Relaxed crystal structures

BiAsO4 (C2/c), relaxed in r2SCAN+rVV10:
{"group": "C2/c", "cell": {"a": 11.418, "b": 4.687, "c": 5.213, "beta": 105.48}, "sites": [["As", "4c", 0.25, 0.25, 0], ["Bi", "4e", 0, 0.2375, 0.25], ["O", "8f", 0.1921, 0.0458, 0.6779], ["O", "8f", 0.1003, 0.3914, 0.9477]]}

BiTaO4 (C2/c), relaxed in r2SCAN+rVV10:
{"group": "C2/c", "cell": {"a": 12.102, "b": 4.939, "c": 5.61, "beta": 101.41}, "sites": [["Ta", "4c", 0.25, 0.25, 0], ["Bi", "4e", 0, 0.275, 0.25], ["O", "8f", 0.1957, -0.0047, 0.7275], ["O", "8f", 0.097, 0.413, 0.9548]]}

Bi2BeB2O7 (P-421m), relaxed in r2SCAN+rVV10:
{"group": "P-42_1m", "cell": {"a": 7.224, "c": 4.784}, "sites": [["Bi", "4e", 0.3294, 0.1706, 0.5127], ["Be", "2a", 0, 0, 0], ["B", "4e", 0.1382, 0.3618, 0.9527], ["O", "2c", 0.5, 0, 0.1372], ["O", "4e", 0.1469, 0.3531, 0.2525], ["O", "8f", 0.0807, 0.1804, 0.8173]]}

Bi2SiTeO8 (P-1), relaxed in r2SCAN+rVV10:
{"group": "P-1", "cell": {"a": 6.298, "b": 4.714, "c": 5.259, "alpha": 90.2, "beta": 103.78, "gamma": 66.7}, "sites": [["Si", "1d", 0.5, 0, 0], ["Te", "1h", 0.5, 0.5, 0.5], ["Bi", "2i", -0.0051, 0.2488, 0.2335], ["O", "2i", 0.3819, 0.8618, 0.6876], ["O", "2i", 0.3929, 0.772, 0.1769], ["O", "2i", 0.2163, 0.2929, 0.9603], ["O", "2i", 0.1822, 0.5221, 0.4399]]}

Bi2GeTeO8 (P-1), relaxed in r2SCAN+rVV10:
{"group": "P-1", "cell": {"a": 6.358, "b": 4.794, "c": 5.353, "alpha": 90.06, "beta": 104.15, "gamma": 67.05}, "sites": [["Ge", "1d", 0.5, 0, 0], ["Te", "1h", 0.5, 0.5, 0.5], ["Bi", "2i", -0.0017, 0.2501, 0.238], ["O", "2i", 0.3792, 0.8584, 0.6766], ["O", "2i", 0.3815, 0.7633, 0.1772], ["O", "2i", 0.2011, 0.2979, 0.9581], ["O", "2i", 0.1907, 0.5042, 0.4526]]}

Bi2SbAsO8 (P-1), relaxed in r2SCAN+rVV10:
{"group": "P-1", "cell": {"a": 6.367, "b": 4.782, "c": 5.331, "alpha": 90.56, "beta": 104.54, "gamma": 67.07}, "sites": [["As", "1d", 0.5, 0, 0], ["Sb", "1h", 0.5, 0.5, 0.5], ["Bi", "2i", -0.0029, 0.2496, 0.2445], ["O", "2i", 0.3744, 0.8751, 0.6842], ["O", "2i", 0.3858, 0.7735, 0.1675], ["O", "2i", 0.2123, 0.3045, 0.9667], ["O", "2i", 0.1789, 0.5241, 0.4435]]}

Bi2SbAsO8 (P21), relaxed in r2SCAN+rVV10:
{"group": "P2_1", "cell": {"a": 4.759, "b": 11.477, "c": 5.406, "beta": 90.23}, "sites": [["As", "2a", -0.004, 0.253, 0.377], ["Sb", "2a", 0.4995, 0.2532, 0.8779], ["Bi", "2a", 0.0018, 0.003, -0.0216], ["Bi", "2a", 0.4994, 0.0094, 0.481], ["O", "2a", 0.1486, 0.1081, 0.3364], ["O", "2a", 0.8419, 0.3997, 0.3618], ["O", "2a", 0.3577, 0.0954, 0.8359], ["O", "2a", 0.6491, 0.411, 0.8604], ["O", "2a", 0.7237, 0.1933, 0.1599], ["O", "2a", 0.7921, 0.1951, 0.6379], ["O", "2a", 0.2005, 0.3088, 0.1039], ["O", "2a", 0.2677, 0.3093, 0.5877]]}
